Relaxed structures from a DFT study of one Cu atom on free-standing monolayer 1H-MoS2 with O in place of both S atoms of one column

They can include metastable forms and reference structures, such as a clean host or a free molecule. Learned potentials proposed many of the starting structures, and made any amorphous part.

A slab (CuMo27O2S52, net moment 1 μB), relaxed in r2SCAN+rVV10:
82
Lattice="14.2758 8.2421 0 -14.2758 8.2421 0 0 0 17" pbc="T T F"
S -1.581 2.695 6.423
S 1.567 2.675 6.416
S -4.764 2.75 6.421
S -9.539 5.506 6.421
S -6.354 5.498 6.423
S -3.176 5.475 6.421
S -0.001 5.473 6.413
S 3.167 5.473 6.414
S 6.35 5.499 6.413
S 9.537 5.506 6.411
S -7.952 8.246 6.417
S -4.761 8.242 6.417
S -1.587 8.235 6.416
S 1.584 8.239 6.414
S 4.756 8.244 6.417
S -11.167 8.255 6.422
S 7.946 8.254 6.419
S 11.151 8.263 6.424
S -9.524 10.983 6.413
S -6.342 10.992 6.412
S -3.155 11.004 6.415
S 0.001 10.997 6.417
S 3.157 11.005 6.419
S 6.337 10.995 6.422
S -1.533 13.788 6.418
S 1.542 13.784 6.423
O -14.254 8.228 6.838
Mo -1.469 0.848 7.935
Mo -3.189 3.642 7.976
Mo 0.016 3.631 7.965
Mo 3.16 3.633 7.97
Mo -6.351 3.666 7.98
Mo 6.344 3.664 7.966
Mo -11.132 6.427 7.978
Mo -7.946 6.418 7.974
Mo -4.758 6.409 7.974
Mo -1.585 6.396 7.972
Mo 1.583 6.399 7.966
Mo 4.755 6.405 7.966
Mo 7.944 6.416 7.969
Mo -12.787 9.095 7.978
Mo -9.545 9.159 7.972
Mo -6.353 9.16 7.969
Mo -3.169 9.163 7.969
Mo -0.002 9.157 7.969
Mo 3.166 9.164 7.971
Mo 6.346 9.157 7.973
Mo 9.527 9.182 7.975
Mo -4.75 11.913 7.965
Mo -1.567 11.93 7.972
Mo 1.571 11.928 7.975
Mo 4.744 11.914 7.975
Mo -3.137 14.654 7.966
Mo 0.005 14.768 7.979
O -14.268 8.237 9.203
S 1.575 2.683 9.524
S -4.771 2.753 9.542
S -9.536 5.505 9.53
S -6.353 5.505 9.529
S -3.17 5.483 9.528
S 0.005 5.475 9.52
S 3.167 5.477 9.519
S 6.348 5.497 9.52
S -4.76 8.247 9.523
S -1.587 8.237 9.522
S 1.583 8.235 9.522
S 4.754 8.239 9.523
S 7.942 8.244 9.526
S -11.165 8.257 9.528
S -7.949 8.25 9.526
S -9.52 10.986 9.524
S -6.342 10.995 9.52
S -3.161 11.002 9.52
S 0.001 10.993 9.528
S 3.157 11 9.528
S 6.331 10.99 9.529
S -4.741 13.742 9.519
S -1.537 13.779 9.526
S 1.543 13.783 9.53
S -1.546 2.718 9.559
S 11.149 8.221 9.559
Cu -1.285 0.743 10.588

A slab (CuMo27O2S52, net moment 1 μB), relaxed in r2SCAN+rVV10:
82
Lattice="14.2758 8.2421 0 -14.2758 8.2421 0 0 0 17" pbc="T T F"
S 4.755 2.745 6.349
S -9.54 5.507 6.346
S -6.35 5.495 6.347
S -0.001 5.47 6.346
S 3.166 5.474 6.348
S -7.952 8.247 6.348
S 1.583 8.238 6.347
S -1.559 2.671 6.361
S 1.567 2.681 6.353
S -3.167 5.466 6.352
S 6.349 5.501 6.36
S 9.533 5.505 6.39
S -4.759 8.239 6.355
S -1.589 8.235 6.353
S 4.755 8.244 6.355
S 7.945 8.247 6.363
S -11.17 8.26 6.353
S 11.176 8.257 6.394
S -6.337 10.991 6.36
S -3.162 11.001 6.363
S -0.009 11.001 6.358
S 3.15 11.01 6.352
S 6.337 10.992 6.353
S 9.522 10.977 6.359
S -1.539 13.793 6.394
S 1.532 13.799 6.361
O 0.012 0.007 6.747
Mo -1.434 0.854 7.926
Mo 1.477 0.853 7.913
Mo -3.156 3.631 7.912
Mo 0.003 3.633 7.906
Mo 3.161 3.636 7.903
Mo -6.347 3.667 7.905
Mo 6.342 3.662 7.911
Mo -11.128 6.429 7.906
Mo -7.946 6.414 7.901
Mo -4.758 6.399 7.903
Mo -1.584 6.392 7.903
Mo 1.582 6.397 7.901
Mo 4.748 6.403 7.906
Mo 7.922 6.432 7.925
Mo 11.126 6.424 7.926
Mo -9.546 9.162 7.903
Mo -6.357 9.153 7.906
Mo -3.17 9.158 7.913
Mo 0.001 9.155 7.905
Mo 3.162 9.165 7.903
Mo 6.345 9.161 7.913
Mo 9.52 9.162 7.924
Mo -4.745 11.888 7.925
Mo -1.582 11.906 7.923
Mo 1.566 11.936 7.912
Mo 4.743 11.918 7.903
Mo 0.021 14.817 7.926
O 0.029 0.018 9.098
S -1.553 2.696 9.466
S 1.572 2.689 9.46
S 4.748 2.742 9.461
S -4.761 2.755 9.465
S -9.535 5.507 9.458
S -6.353 5.499 9.457
S -3.167 5.474 9.458
S 0.002 5.474 9.458
S 3.161 5.475 9.457
S 6.328 5.495 9.466
S 9.479 5.473 9.518
S -7.955 8.243 9.457
S -4.764 8.231 9.458
S -1.582 8.227 9.459
S 1.585 8.234 9.457
S 4.746 8.243 9.458
S -11.162 8.259 9.46
S 7.926 8.258 9.48
S 11.168 8.319 9.512
S -6.353 10.976 9.466
S -3.161 10.979 9.48
S 0.005 10.984 9.465
S 3.157 11.005 9.457
S 6.333 11.002 9.459
S -1.488 13.755 9.511
S 1.557 13.793 9.465
Cu 11.122 6.423 10.654

A slab (CuMo27O2S52, net moment 1 μB), relaxed in r2SCAN+rVV10:
82
Lattice="14.2758 8.2421 0 -14.2758 8.2421 0 0 0 17" pbc="T T F"
S -1.56 2.687 6.427
S 1.558 2.687 6.427
S -4.756 2.751 6.387
S 4.754 2.751 6.387
S -9.545 5.516 6.389
S -6.355 5.505 6.386
S -3.168 5.484 6.39
S -0.001 5.458 6.416
S 3.166 5.483 6.39
S 6.353 5.505 6.386
S 9.543 5.516 6.389
S -4.759 8.249 6.387
S -1.583 8.234 6.395
S 1.581 8.234 6.395
S 4.757 8.249 6.387
S -11.183 8.27 6.407
S -7.958 8.257 6.389
S 7.955 8.257 6.389
S 11.181 8.27 6.407
S -6.337 11 6.384
S -3.154 11.009 6.39
S -0.001 11 6.392
S 3.152 11.009 6.39
S 6.335 11 6.384
S -1.536 13.795 6.4
S 1.533 13.795 6.4
O -0.001 0.002 6.83
Mo -6.352 3.67 7.939
Mo -3.175 3.651 7.937
Mo 3.173 3.651 7.937
Mo 6.35 3.67 7.939
Mo -7.948 6.423 7.941
Mo -4.761 6.413 7.941
Mo 4.759 6.413 7.941
Mo 7.946 6.423 7.941
Mo -9.549 9.17 7.95
Mo -6.352 9.167 7.939
Mo -3.169 9.168 7.943
Mo -0.001 9.163 7.948
Mo 3.166 9.168 7.943
Mo 6.35 9.167 7.939
Mo 9.547 9.17 7.95
Mo -4.746 11.921 7.941
Mo -1.568 11.933 7.949
Mo 1.566 11.933 7.948
Mo 4.744 11.921 7.941
Mo -0.001 3.628 7.994
Mo -11.136 6.432 7.952
Mo -1.59 6.398 7.955
Mo 1.587 6.398 7.955
Mo 11.134 6.432 7.952
Mo -12.796 9.093 7.975
Mo 12.794 9.093 7.975
Mo -0.001 14.775 7.962
O -0.001 16.463 9.198
S -4.763 2.756 9.501
S 4.761 2.756 9.501
S -9.536 5.51 9.499
S -6.356 5.504 9.493
S -3.181 5.486 9.504
S -0.001 5.493 9.521
S 3.179 5.486 9.504
S 6.354 5.504 9.493
S 9.533 5.51 9.499
S -1.59 8.243 9.502
S 1.588 8.243 9.502
S -11.158 8.254 9.515
S -7.948 8.254 9.495
S -4.762 8.25 9.494
S 4.76 8.25 9.494
S 7.946 8.254 9.495
S 11.156 8.254 9.515
S -6.338 10.999 9.495
S -3.161 11.007 9.498
S -0.001 10.999 9.505
S 3.159 11.007 9.498
S 6.336 10.999 9.495
S -1.545 13.784 9.508
S 1.543 13.784 9.508
S -1.569 2.684 9.58
S 1.567 2.684 9.58
Cu -0.001 1.407 10.616

A slab (CuMo27O2S52, net moment 1 μB), relaxed in r2SCAN+rVV10:
82
Lattice="14.2758 8.2421 0 -14.2758 8.2421 0 0 0 17" pbc="T T F"
S 4.752 2.744 6.244
S -9.545 5.51 6.248
S 3.171 5.477 6.249
S -7.958 8.248 6.248
S 1.588 8.239 6.246
S -6.342 10.989 6.247
S -3.159 10.999 6.249
S -0.001 10.996 6.243
S 3.153 11.009 6.248
S -4.745 2.738 6.292
S -1.572 2.674 6.296
S 1.565 2.68 6.255
S -6.355 5.496 6.256
S -3.167 5.456 6.278
S 0.002 5.472 6.252
S 6.357 5.502 6.254
S -4.76 8.231 6.255
S -1.587 8.227 6.253
S 4.767 8.247 6.256
S -11.185 8.261 6.255
S 7.966 8.256 6.278
S 11.173 8.265 6.296
S 6.339 10.996 6.256
S -4.739 13.746 6.253
S -1.54 13.788 6.255
S 1.529 13.797 6.255
O -0.015 0.008 6.659
Mo 1.462 0.85 7.815
Mo 0.018 3.638 7.805
Mo 3.164 3.636 7.802
Mo -6.36 3.672 7.809
Mo -11.139 6.43 7.805
Mo -7.954 6.42 7.805
Mo -4.761 6.4 7.817
Mo -1.58 6.394 7.816
Mo 1.588 6.402 7.803
Mo 4.758 6.406 7.805
Mo 7.948 6.413 7.817
Mo -9.553 9.163 7.803
Mo -6.356 9.157 7.803
Mo -3.169 9.16 7.804
Mo 0.001 9.158 7.801
Mo 3.167 9.167 7.802
Mo 6.352 9.164 7.817
Mo -7.931 11.903 7.802
Mo -4.751 11.907 7.803
Mo -1.567 11.925 7.802
Mo 1.563 11.933 7.802
Mo 4.738 11.919 7.804
Mo -3.142 14.648 7.806
Mo -0.006 14.793 7.815
Mo -1.465 0.845 7.857
Mo -3.16 3.633 7.855
Mo 9.548 9.161 7.854
O -14.267 8.237 9.003
S -1.543 2.688 9.433
S 1.58 2.686 9.363
S 4.753 2.743 9.359
S -4.77 2.753 9.435
S -9.546 5.51 9.36
S -6.366 5.508 9.368
S -3.166 5.491 9.384
S 0.014 5.481 9.366
S 3.17 5.477 9.356
S 6.347 5.492 9.36
S -4.763 8.245 9.359
S -1.583 8.24 9.36
S 1.587 8.241 9.356
S 4.753 8.244 9.359
S 7.936 8.237 9.384
S 11.176 8.233 9.432
S -11.174 8.258 9.36
S -7.958 8.252 9.357
S -6.344 10.988 9.357
S -3.158 10.999 9.356
S 0 10.994 9.359
S 3.15 11.007 9.357
S 6.322 11 9.367
S -4.74 13.73 9.367
S -1.536 13.771 9.363
S 1.536 13.789 9.359
Cu 11.088 10.08 10.757
